YPbPSe (P4/mmm)

This crystal was built from YPbPS (P4/mmm; itself a randomly generated crystal) by replacing S by Se.

The geometry is from PBE (VASP, 520 eV cutoff) under symmetry constraints. Values from the machine-learned potential MACE-MPA-0 follow a separate relaxation.

Computing times, on virtual CPUs of a shared server
Method | k-points | One run
PBE (VASP) | 10×10×7 | 88 s on 1 CPU
r2SCAN (VASP) | 10×10×7 | 5.1 min on 1 CPU
MACE-MPA-0 | n/a | under 1 s on 1 CPU
One run is the wall time to compute the 4-atom cell from scratch, at fixed geometry with those k-points, plus any analysis of its bands, orbitals and charges, which differs between methods.

The density of states is a broadened average over interpolated bands, and can be 20% or more from the value at the Fermi level itself. The formation energy's elemental references include orthorhombic P.

The crystal is tetragonal (P4/mmm). Its primitive cell in POSCAR format:
YPbPSe
1.0
-4.1849 0 0
0 -4.1849 0
0 0 5.9621
P Se Y Pb
1 1 1 1
Direct
0.5 0.5 0
0 0 0.5
0 0 0
0.5 0.5 0.5

Property | PBE | MACE-MPA-0
Formation energy (eV/atom) | −0.991 | −0.962
Volume per atom (Å³) | 26.10 | 26.23
Bulk modulus (GPa) | 66 | 63
Density of states at E_F (states/eV per atom) | 0.04 | n/a
Shear modulus (GPa) | 39 | 32
Debye temperature from elasticity (K) | 273 | 250
Highest phonon at Γ (cm⁻¹) | 177 | 170

It has no band gap in PBE, and the states at the Fermi level are mainly Y d and P p.

At 0 K, PBE finds no imaginary vibration at the zone centre.